Relaxed structures: Al0.4375Ga0.5625As0.6875P0.3125/GaAs0.8125P0.1875 on AlAs0.125P0.875(001)

Each layer is strained to the substrate's lattice, and an alloy is one quasirandom cell.

Bulk Al0.4375Ga0.5625As0.6875P0.3125, strained in its (001) plane (7 Al, 11 As, 9 Ga and 5 P atoms), relaxed in r2SCAN+rVV10:
32
Lattice="7.7626 0 0 0 7.7626 0 0 0 11.3686" pbc="T T T"
Ga 3.881 3.917 0.745
Ga 3.915 7.725 0.709
Al 7.718 0.002 0.759
Ga 0.003 3.869 0.788
As 1.951 0.001 2.135
P 5.802 0.003 2.132
P 1.956 3.877 2.129
P 5.808 3.879 2.125
Al 5.772 1.948 3.501
Ga 1.989 1.986 3.543
Al 1.946 5.774 3.517
Al 5.818 5.817 3.474
P 3.891 1.949 4.936
As 7.752 1.944 4.937
As 3.892 5.819 4.943
As 7.754 5.821 4.936
Al 3.882 0.047 6.341
Ga 3.888 3.839 6.345
Ga 7.758 3.887 6.391
Al 0.002 7.759 6.391
As 1.958 3.884 7.816
As 5.806 3.892 7.814
As 1.958 7.757 7.822
As 5.807 7.759 7.819
Ga 5.823 1.954 9.244
Ga 1.943 1.942 9.257
Ga 1.992 5.818 9.292
Al 5.772 5.818 9.284
As 3.889 1.95 10.689
As 7.757 1.943 10.69
P 3.888 5.811 10.7
As 7.757 5.812 10.694

Bulk GaAs0.8125P0.1875, strained in its (001) plane (GaAs0.8125P0.1875), relaxed in r2SCAN+rVV10:
{"group": "Pmm2", "cell": {"a": 7.763, "b": 7.763, "c": 11.429}, "sites": [["As", "1a", 0, 0, 0.4372], ["As", "1a", 0, 0, 0.9378], ["As", "1b", 0, 0.5, 0.4374], ["As", "1b", 0, 0.5, 0.9373], ["As", "1c", 0.5, 0, 0.4377], ["As", "4i", 0.2527, 0.2507, 0.6885], ["As", "4i", 0.2533, 0.2513, 0.1865], ["Ga", "2e", 0.2514, 0, 0.3111], ["Ga", "2e", 0.2567, 0, 0.8149], ["Ga", "2f", 0.2557, 0.5, 0.8155], ["Ga", "2f", 0.2567, 0.5, 0.315], ["Ga", "2g", 0, 0.2501, 0.5645], ["Ga", "2g", 0, 0.2513, 0.0639], ["Ga", "2h", 0.5, 0.2501, 0.0558], ["Ga", "2h", 0.5, 0.2555, 0.5595], ["P", "1c", 0.5, 0, 0.9375], ["P", "1d", 0.5, 0.5, 0.4378], ["P", "1d", 0.5, 0.5, 0.9372]]}

A superlattice of the two layers (11 Al, 35 As, 37 Ga and 13 P atoms), relaxed in r2SCAN:
96
Lattice="7.7626 0 0 0 7.7626 0 0 0 34.2011" pbc="T T T"
Al 7.712 0.009 0.73
Ga 3.882 3.917 0.73
Ga 3.917 7.723 0.69
Ga 7.761 3.866 0.762
As 1.946 0 2.11
P 5.803 0.005 2.113
P 1.952 3.877 2.108
P 5.809 3.878 2.109
Al 5.772 1.947 3.486
Ga 1.986 1.983 3.525
Al 1.942 5.775 3.497
Al 5.818 5.818 3.455
P 3.889 1.947 4.919
As 7.751 1.944 4.923
As 3.89 5.82 4.921
As 7.752 5.823 4.919
Al 3.88 0.045 6.326
Ga 3.887 3.839 6.327
Ga 7.756 3.889 6.376
Al 0.001 7.758 6.377
As 1.957 3.885 7.802
As 5.803 3.894 7.801
As 1.957 7.757 7.807
As 5.805 7.758 7.806
Ga 1.942 1.942 9.244
Ga 5.822 1.955 9.232
Ga 1.992 5.818 9.281
Al 5.772 5.819 9.273
As 7.756 1.942 10.68
As 3.888 1.95 10.679
P 3.888 5.812 10.691
As 7.757 5.813 10.684
Al 7.719 0.003 12.119
Ga 0.003 3.87 12.148
Ga 3.88 3.917 12.108
Ga 3.915 7.726 12.071
As 1.95 0.003 13.499
P 5.804 0.004 13.492
P 1.956 3.877 13.494
P 5.809 3.879 13.489
Al 5.821 5.819 14.835
Al 5.773 1.945 14.865
Ga 1.99 1.985 14.915
Al 1.944 5.776 14.88
P 3.895 1.952 16.302
As 7.75 1.95 16.301
As 3.894 5.812 16.3
As 7.752 5.814 16.299
Ga 3.882 0.043 17.694
Ga 3.894 3.84 17.714
Ga 0.004 7.758 17.744
Ga 7.754 3.888 17.762
As 5.809 0 19.171
As 1.957 3.883 19.175
As 5.809 3.882 19.195
As 1.958 7.762 19.171
Ga 1.94 1.941 20.612
Ga 5.826 1.935 20.62
Ga 1.992 5.823 20.637
Ga 5.775 5.828 20.643
As 3.881 1.939 22.049
As 0.003 5.824 22.049
P 3.882 5.824 22.046
As 0.004 1.939 22.068
Ga 3.882 3.925 23.444
Ga 3.881 7.719 23.447
Ga 0.002 3.887 23.51
Ga 0.002 7.757 23.512
As 1.966 3.889 24.928
As 5.799 3.889 24.928
As 1.966 7.755 24.928
As 5.799 7.755 24.928
Ga 1.993 1.94 26.373
Ga 5.771 1.94 26.375
Ga 1.986 5.823 26.382
Ga 5.777 5.822 26.384
As 0.002 1.938 27.781
P 3.88 1.938 27.778
As 0.002 5.824 27.777
P 3.88 5.824 27.776
Ga 3.876 3.883 29.128
Ga 3.882 7.76 29.138
Ga 0.005 3.89 29.221
Ga 0 7.753 29.229
As 1.969 3.893 30.632
As 5.794 3.894 30.61
As 1.967 7.75 30.636
As 5.795 7.75 30.636
Ga 5.806 1.955 32.044
Ga 1.953 1.942 32.06
Ga 1.993 5.819 32.112
Ga 5.77 5.806 32.097
As 7.753 1.944 33.483
As 3.888 1.95 33.506
P 3.889 5.81 33.516
As 7.756 5.813 33.507
